Crystal record: Mn3Cr3Fe5Si5 (R3m)

Mn3Cr3Fe5Si5 was built from Mn3Fe8Si5 (Pm-3m; itself a constructed crystal) by replacing 37.5% of the Fe by Cr in an ordered pattern.

Method
PBEsol: plane-wave DFT (our DFT code), gave the structure
MACE-MPA-0: machine-learned potential, relaxed for itself

Computing times, on virtual CPUs of a shared AMD EPYC server
Method | k-points | One run
PBEsol (our DFT code) | 6×6×6 | 2.9 min on 1 CPU
r2SCAN (our DFT code) | 6×6×6 | 4.9 min on 1 CPU
TM (VASP) | 6×6×6 | not given
MACE-MPA-0 | n/a | under 1 s on 1 CPU
PBEsol+DMFT (w2dynamics) | 6×6×6 | not given
One run is the wall time to compute the 16-atom cell from scratch, at fixed geometry with those k-points, plus any analysis of its bands, orbitals and charges, which differs between methods. DMFT's k-points and times are for primitive cells, which can have fewer atoms, and one run covers its bands and all the iterations of its loop.

The formation energy's elemental references include antiferromagnetic fcc Mn. The spins were started parallel, and another order may lie lower.

Structure
The crystal is trigonal, R3m (No. 160, hexagonal axes), with a = 7.879 Å, c = 9.634 Å. Its sites are Si 3a (0, 0, 0.003), 3a (0, 0, 0.492), 9b (0.3268, 0.1634, 0.168); Mn 9b (0.5016, 0.0033, 0.001); Cr 9b (0.0017, 0.5008, 0.250); Fe 9b (0.1630, 0.3259, 0.081), 3a (0, 0, 0.758), 3a (0, 0, 0.249).

Properties
Property | Method and value
Formation energy (eV/atom) | MACE-MPA-0 gives −0.320
Volume per atom (Å³) | MACE-MPA-0 gives 11.15
Bulk modulus (GPa) | MACE-MPA-0 gives 179

The hybrid HSE06 in our DFT code has no result, as its electronic state failed the program's own checks. Dynamical mean-field theory (PBEsol+DMFT in w2dynamics; U = 4.5 eV and J = 0.7 eV on Cr d; U = 6.6 eV and J = 0.82 eV on Fe d; U = 6 eV and J = 0.76 eV on Mn d) describes the paramagnet at 600 K. Such results depend on U and J. The paramagnet is a metal whose carriers scatter off the localised d electrons of Mn, so no mass enhancement is given. It has unscreened d moments of up to 2.3 μB.

Stability
At 0 K, PBEsol finds no imaginary vibration at the zone centre. Its PBEsol energy of mixing from Mn3Fe8Si5 and Mn3Cr8Si5 in the Pm-3m structure is −23 meV/atom.